Relaxed structures: P4/nmm ZrSiS(001) on Fm-3m Au(100)

9 cells of ZrSiS(001) on 13 of Au(100), with [010] along [015]; the film is strained by −1.4% and −1.4% in the plane and +1.5% along its normal. The learned potential PET-MAD placed the film on the substrate, for up to three pairs of terminations. DFT then relaxed up to 6 Å on each side of the interface, with the rest of the substrate held and the rest of the film rigid, and the same atoms of each slab alone.

The interface (78 Au, 36 S, 36 Si and 36 Zr atoms), relaxed in r2SCAN+rVV10:
186
Lattice="-8.722 -5.8147 0 5.8147 -8.722 0 0 0 40.32" pbc="T T F"
Au -1.451 -13.089 6.613
Au -4.358 -10.182 6.613
Au -1.451 -10.182 6.613
Au 1.456 -10.182 6.613
Au -7.266 -7.274 6.613
Au -4.358 -7.274 6.613
Au -1.451 -7.274 6.613
Au 1.456 -7.274 6.613
Au 4.364 -7.274 6.613
Au -4.358 -4.367 6.613
Au -1.451 -4.367 6.613
Au 1.456 -4.367 6.613
Au -1.451 -1.46 6.613
Au -2.906 -11.637 8.65
Au 0.001 -11.637 8.65
Au -5.814 -8.729 8.65
Au -2.906 -8.729 8.65
Au 0.001 -8.729 8.65
Au 2.908 -8.729 8.65
Au -5.814 -5.822 8.65
Au -2.906 -5.822 8.65
Au 0.001 -5.822 8.65
Au 2.908 -5.822 8.65
Au -2.906 -2.915 8.65
Au 0.001 -2.915 8.65
Au 0.001 -0.007 8.65
Au -1.447 -13.08 10.718
Au -4.354 -10.173 10.718
Au -1.447 -10.173 10.718
Au 1.46 -10.173 10.718
Au -7.262 -7.265 10.718
Au -4.354 -7.265 10.718
Au -1.447 -7.265 10.718
Au 1.46 -7.265 10.718
Au 4.368 -7.265 10.718
Au -4.354 -4.358 10.718
Au -1.447 -4.358 10.718
Au 1.46 -4.358 10.718
Au -1.447 -1.451 10.718
Au 2.914 -8.716 12.73
Au -2.889 -11.622 12.755
Au -0.001 -11.624 12.758
Au -5.78 -8.718 12.776
Au -2.898 -8.69 12.778
Au -0.019 -8.713 12.769
Au -8.688 -5.812 12.769
Au -5.808 -5.835 12.776
Au -2.925 -5.807 12.777
Au 0.005 -5.798 12.758
Au 2.916 -5.783 12.769
Au -2.905 -2.929 12.77
Au 0.007 -2.911 12.756
Au -1.442 -13.091 14.822
Au -4.297 -10.168 14.815
Au -1.446 -10.156 14.822
Au 1.451 -10.165 14.76
Au -7.258 -7.319 14.816
Au 4.38 -7.264 14.756
Au -1.448 -7.203 14.819
Au 1.463 -7.248 14.76
Au -4.412 -4.357 14.82
Au -1.461 -4.354 14.825
Au 1.474 -4.35 14.822
Au -1.451 -1.456 14.757
Au -4.353 -7.263 14.888
Au 2.915 -8.714 16.794
Au 0.086 -8.645 16.827
Au 2.98 -5.882 16.827
Au -2.964 -2.82 16.828
Au -0.07 -0.051 16.827
Au -0.006 -11.659 16.865
Au -2.889 -11.592 16.857
Au -5.779 -8.813 16.879
Au -2.801 -8.69 16.876
Au -5.899 -5.842 16.879
Au -0.028 -5.788 16.863
Au -2.934 -5.717 16.877
Au 0.04 -2.905 16.86
S -2.879 -12.53 19.184
S 0.025 -10.626 19.175
S -4.855 -9.611 19.197
S 2.934 -8.672 19.226
S -1.938 -7.739 19.2
S -6.729 -6.696 19.198
S 0.979 -5.764 19.178
S -3.812 -4.821 19.199
S -0.924 -2.86 19.181
Zr -2.409 -10.128 20.141
Zr 0.501 -8.194 20.121
Zr 3.412 -6.238 20.119
Zr -1.422 -5.294 20.142
Zr -6.258 -4.305 20.14
Zr 1.477 -3.328 20.139
Zr -3.358 -2.382 20.119
Zr -0.447 -0.427 20.118
Zr -4.333 -7.216 20.17
Si -1.426 -11.578 22.305
Si -3.853 -11.093 22.302
Si 1.48 -9.641 22.296
Si -0.942 -9.158 22.302
Si -3.366 -8.674 22.313
Si -5.79 -8.185 22.313
Si 4.389 -7.701 22.296
Si 1.965 -7.216 22.296
Si -0.458 -6.736 22.302
Si -2.877 -6.249 22.314
Si -5.301 -5.761 22.313
Si -7.726 -5.276 22.301
Si 2.447 -4.794 22.301
Si 0.027 -4.31 22.305
Si -2.393 -3.825 22.302
Si -4.814 -3.341 22.301
Si 0.512 -1.883 22.301
Si -1.91 -1.403 22.295
Zr -2.88 -12.547 24.493
Zr 0.027 -10.609 24.493
Zr -4.818 -9.64 24.493
Zr 2.935 -8.671 24.493
Zr -1.911 -7.702 24.493
Zr -6.756 -6.733 24.493
Zr 0.996 -5.763 24.493
Zr -3.849 -4.794 24.493
Zr -0.942 -2.856 24.493
S -2.396 -10.124 25.403
S 0.511 -8.186 25.403
S -4.334 -7.217 25.403
S 3.419 -6.248 25.403
S -1.427 -5.279 25.403
S -6.272 -4.309 25.403
S 1.48 -3.34 25.403
S -3.365 -2.371 25.403
S -0.458 -0.433 25.403
S -2.878 -12.55 27.425
S 0.029 -10.612 27.425
S -4.817 -9.643 27.425
S 2.936 -8.673 27.425
S -1.909 -7.704 27.425
S -6.755 -6.735 27.425
S 0.998 -5.766 27.425
S -3.848 -4.797 27.425
S -0.94 -2.859 27.425
Zr -2.394 -10.128 28.337
Zr 0.514 -8.19 28.337
Zr -4.332 -7.221 28.337
Zr 3.421 -6.251 28.337
Zr -1.425 -5.282 28.337
Zr -6.27 -4.313 28.337
Zr 1.483 -3.344 28.337
Zr -3.363 -2.375 28.337
Zr -0.456 -0.437 28.337
Si -1.426 -11.582 30.507
Si -3.848 -11.095 30.507
Si 1.481 -9.643 30.507
Si -0.94 -9.157 30.507
Si -3.364 -8.674 30.507
Si -5.786 -8.188 30.507
Si 4.389 -7.705 30.507
Si 1.967 -7.219 30.507
Si -0.457 -6.736 30.507
Si -2.878 -6.25 30.507
Si -5.302 -5.767 30.507
Si -7.724 -5.28 30.507
Si 2.45 -4.798 30.507
Si 0.029 -4.311 30.507
Si -2.395 -3.829 30.507
Si -4.817 -3.342 30.507
Si 0.512 -1.89 30.507
Si -1.909 -1.404 30.507
Zr -2.878 -12.547 32.678
Zr 0.029 -10.608 32.678
Zr -4.816 -9.639 32.678
Zr 2.937 -8.67 32.678
Zr -1.909 -7.701 32.678
Zr -6.755 -6.732 32.678
Zr 0.998 -5.763 32.678
Zr -3.847 -4.794 32.678
Zr -0.94 -2.856 32.678
S -2.395 -10.124 33.658
S 0.513 -8.186 33.658
S -4.333 -7.217 33.658
S 3.42 -6.248 33.658
S -1.425 -5.279 33.658
S -6.271 -4.309 33.658
S 1.482 -3.34 33.658
S -3.364 -2.371 33.658
S -0.456 -0.433 33.658

The strained slab of P4/nmm ZrSiS(001) alone (36 S, 36 Si and 36 Zr atoms), relaxed in r2SCAN+rVV10:
108
Lattice="-8.722 -5.8147 0 5.8147 -8.722 0 0 0 28" pbc="T T F"
S -2.879 -12.543 6.752
S 0.028 -10.604 6.752
S -4.818 -9.635 6.752
S 2.935 -8.666 6.751
S -1.91 -7.697 6.752
S -6.756 -6.728 6.752
S 0.997 -5.759 6.752
S -3.849 -4.79 6.752
S -0.941 -2.851 6.752
Zr -2.394 -10.119 7.735
Zr 0.514 -8.181 7.736
Zr -4.332 -7.211 7.736
Zr 3.421 -6.242 7.735
Zr -1.424 -5.273 7.735
Zr -6.27 -4.304 7.735
Zr 1.483 -3.335 7.736
Zr -3.363 -2.366 7.735
Zr -0.455 -0.427 7.735
Si -1.425 -11.574 9.91
Si -3.847 -11.091 9.909
Si 1.483 -9.636 9.91
Si -0.94 -9.153 9.909
Si -3.363 -8.666 9.91
Si -5.785 -8.183 9.91
Si 4.391 -7.698 9.91
Si 1.968 -7.214 9.91
Si -0.456 -6.728 9.91
Si -2.878 -6.245 9.91
Si -5.301 -5.759 9.91
Si -7.724 -5.276 9.91
Si 2.452 -4.79 9.91
Si 0.029 -4.306 9.909
Si -2.394 -3.821 9.91
Si -4.816 -3.338 9.909
Si 0.513 -1.883 9.91
Si -1.909 -1.399 9.909
Zr -2.877 -12.544 12.083
Zr 0.03 -10.606 12.083
Zr -4.815 -9.637 12.083
Zr 2.938 -8.668 12.083
Zr -1.908 -7.699 12.083
Zr -6.754 -6.73 12.083
Zr 0.999 -5.76 12.083
Zr -3.846 -4.791 12.083
Zr -0.939 -2.853 12.083
S -2.393 -10.121 12.993
S 0.514 -8.183 12.993
S -4.331 -7.214 12.993
S 3.422 -6.245 12.993
S -1.424 -5.276 12.993
S -6.27 -4.306 12.993
S 1.483 -3.337 12.993
S -3.362 -2.368 12.993
S -0.455 -0.43 12.993
S -2.876 -12.547 15.015
S 0.032 -10.609 15.015
S -4.814 -9.639 15.015
S 2.939 -8.67 15.015
S -1.906 -7.701 15.015
S -6.752 -6.732 15.015
S 1.001 -5.763 15.015
S -3.845 -4.794 15.015
S -0.937 -2.856 15.015
Zr -2.391 -10.125 15.927
Zr 0.516 -8.187 15.927
Zr -4.329 -7.218 15.927
Zr 3.424 -6.248 15.927
Zr -1.422 -5.279 15.927
Zr -6.267 -4.31 15.927
Zr 1.486 -3.341 15.927
Zr -3.36 -2.372 15.927
Zr -0.453 -0.434 15.927
Si -1.423 -11.579 18.097
Si -3.845 -11.092 18.098
Si 1.484 -9.64 18.097
Si -0.937 -9.154 18.098
Si -3.361 -8.671 18.097
Si -5.783 -8.185 18.098
Si 4.392 -7.702 18.097
Si 1.97 -7.216 18.098
Si -0.454 -6.733 18.097
Si -2.876 -6.247 18.098
Si -5.3 -5.764 18.097
Si -7.721 -5.277 18.098
Si 2.453 -4.795 18.097
Si 0.032 -4.308 18.098
Si -2.392 -3.826 18.097
Si -4.814 -3.339 18.098
Si 0.515 -1.887 18.097
Si -1.906 -1.401 18.098
Zr -2.875 -12.544 20.268
Zr 0.032 -10.605 20.268
Zr -4.813 -9.636 20.268
Zr 2.939 -8.667 20.268
Zr -1.906 -7.698 20.268
Zr -6.752 -6.729 20.268
Zr 1.001 -5.76 20.268
Zr -3.844 -4.791 20.268
Zr -0.937 -2.853 20.268
S -2.392 -10.121 21.249
S 0.516 -8.183 21.249
S -4.33 -7.214 21.249
S 3.423 -6.245 21.249
S -1.422 -5.276 21.249
S -6.268 -4.306 21.249
S 1.485 -3.337 21.249
S -3.361 -2.368 21.249
S -0.453 -0.43 21.249
